Relaxed surfaces of Ca13Ba2Pt6In3 (C2/m)

Miller indices refer to the conventional cell with roughly a = 26.2 Å, b = 11.3 Å, c = 9.4 Å, beta = 93.5°. A slab's termination, or an adsorbate's site, needn't be the most stable one. Unless it was free, the lattice is the bulk crystal's, which may come from another functional.

A (100) slab with Ba4Ca22Pt10 beyond the crystal's formula (Ba16Ca100In18Pt46), relaxed in r2SCAN:
180
Lattice="11.3427 0 0 0 18.6519 0 0 0 42.164" pbc="T T F"
Ca 2.542 15.678 8.04
Ca 10.878 17.598 8.749
Ca 9.401 13.02 8.826
Ca 9.53 3.214 9.043
Ca 1.889 2.848 9.106
Ba 5.69 6.464 9.08
Ca 1.721 12.45 9.05
Pt 0.118 14.894 9.23
Ba 6.049 16.229 9.357
Ba 5.598 11.184 9.986
In 2.675 18.381 9.977
Ba 5.738 1.688 10.068
Pt 4.024 13.883 10.102
Pt 4.12 4.288 10.335
Pt 7.291 4.359 10.383
Pt 7.169 13.749 10.415
Pt 0.009 3.598 11.245
Pt 11.275 12.882 11.223
Ca 1.925 5.878 11.274
Ca 9.461 5.962 11.377
Ca 9.455 15.308 11.427
Ca 1.921 15.409 11.407
Ca 11.33 9.985 11.786
Ca 0.049 0.7 11.923
Ca 8.518 12.086 12.317
Ca 2.877 2.698 12.389
Ca 8.545 2.776 12.43
Ca 2.795 12.186 12.358
Ca 5.68 4.818 12.832
Ca 5.615 14.16 12.835
Ca 3.741 8.822 13.278
Ca 7.537 8.787 13.315
Pt 5.629 11.183 13.263
Ca 3.776 18.111 13.293
Pt 5.714 1.838 13.356
Ca 7.612 18.116 13.389
Ca 0.04 3.743 14.224
Ca 11.317 13.038 14.192
Pt 1.405 10.33 14.382
Pt 9.903 10.306 14.381
Pt 1.44 1.003 14.501
Pt 9.933 1 14.491
In 2.859 5.695 14.481
In 8.504 5.681 14.52
In 8.473 14.994 14.54
In 2.827 15.013 14.578
Ca 0 7.616 14.699
Ca 11.33 16.933 14.807
Pt 5.652 9.515 15.502
Pt 5.678 0.175 15.561
Ca 7.631 11.842 15.601
Ca 3.67 11.864 15.618
Ca 3.717 2.534 15.658
Ca 7.648 2.531 15.667
Ca 5.671 6.643 16.154
Ca 5.674 15.953 16.179
Ca 2.778 8.604 16.612
Ca 8.567 8.597 16.619
Ca 2.804 17.913 16.639
Ca 8.551 17.938 16.689
Ca 11.339 10.671 17.111
Ca 0.011 1.348 17.171
Ca 1.875 5.366 17.678
Ca 9.483 5.36 17.693
Pt 0.005 7.752 17.703
Ca 1.862 14.665 17.715
Ca 9.468 14.676 17.705
Pt 11.339 17.072 17.757
Ba 5.665 0.31 18.739
Ba 5.67 9.638 18.692
Pt 4.154 6.893 18.843
Pt 7.2 6.895 18.85
In 2.66 2.249 18.898
In 8.693 2.233 18.905
In 2.645 11.545 18.889
In 8.687 11.559 18.879
Pt 4.146 16.204 18.877
Pt 7.191 16.203 18.878
Ba 5.682 4.151 18.994
Ba 5.658 13.454 19.002
Pt 0.006 6.082 19.965
Ca 1.923 8.434 20.011
Ca 9.432 8.437 20.009
Pt 11.337 15.382 19.99
Ca 9.425 17.746 20.038
Ca 1.918 17.754 20.023
Ca 0.005 3.189 20.579
Ca 11.34 12.484 20.582
Ca 2.843 5.177 21.065
Ca 8.512 5.19 21.078
Ca 2.829 14.498 21.099
Ca 8.502 14.485 21.086
Ca 5.674 7.191 21.582
Ca 5.666 16.486 21.585
Ca 3.753 1.921 22.141
Ca 7.589 1.928 22.126
Pt 5.677 4.293 22.174
Ca 3.748 11.24 22.153
Ca 7.582 11.238 22.155
Pt 5.665 13.593 22.199
Ba 0.013 6.22 23.162
Ba 11.332 15.524 23.17
Pt 1.526 3.471 23.287
Pt 9.823 3.472 23.286
In 3.026 8.129 23.275
In 8.327 8.116 23.285
Pt 1.517 12.781 23.32
Pt 9.814 12.779 23.314
In 3.011 17.426 23.266
In 8.321 17.442 23.259
Ba 0.007 0.713 23.425
Ba 0.001 10.036 23.472
Pt 5.675 2.602 24.407
Ca 3.809 5.01 24.449
Ca 7.546 4.999 24.458
Pt 5.666 11.923 24.461
Ca 3.796 14.309 24.486
Ca 7.531 14.314 24.471
Ca 5.661 18.327 24.993
Ca 5.675 9.004 25.053
Ca 8.464 1.737 25.475
Ca 2.868 1.762 25.525
Ca 8.447 11.078 25.545
Ca 2.894 11.07 25.552
Ca 11.34 3.721 25.985
Ca 0.001 13.032 26.01
Ca 2.001 7.811 26.546
Ca 1.955 17.141 26.505
Ca 9.367 17.144 26.497
Pt 11.336 0.847 26.603
Ca 9.383 7.832 26.563
Pt 0.019 10.16 26.662
Ca 5.684 2.741 27.357
Ca 5.672 12.059 27.465
In 2.845 4.661 27.586
In 8.541 4.68 27.624
In 8.51 13.993 27.644
Pt 4.231 0.02 27.663
Pt 7.081 0.023 27.673
In 2.813 13.98 27.683
Pt 4.267 9.345 27.782
Pt 7.111 9.368 27.783
Ca 5.632 15.931 27.94
Ca 5.697 6.636 27.972
Ca 9.402 1.559 28.775
Ca 9.477 10.887 28.849
Pt 11.3 17.836 28.808
Ca 1.895 1.563 28.871
Pt 0.042 8.492 28.901
Ca 1.931 10.853 28.886
Ca 0.056 5.515 29.329
Ca 11.334 14.857 29.332
Ca 8.469 16.899 29.734
Ca 2.876 7.489 29.806
Ca 8.496 7.588 29.847
Ca 2.795 16.977 29.775
Ca 5.623 0.323 30.241
Ca 5.684 9.689 30.378
Ca 7.559 4.367 30.737
Ca 3.75 4.266 30.757
Ca 7.553 13.713 30.787
Pt 5.739 6.793 30.941
Ca 3.747 13.797 30.89
Pt 5.662 16.077 30.919
Pt 9.845 5.925 31.749
Pt 9.723 15.315 31.781
Pt 1.551 15.386 31.829
Pt 1.647 5.792 32.062
Ba 11.276 17.987 32.096
In 2.996 1.293 32.187
Ba 0.074 8.49 32.178
Ba 10.965 3.446 32.807
Pt 5.553 4.781 32.934
Ca 3.95 7.225 33.113
Ba 11.324 13.21 33.084
Ca 7.484 16.46 33.121
Ca 3.782 16.827 33.057
Ca 7.613 6.655 33.337
Ca 6.136 2.077 33.415
Ca 3.13 3.997 34.124
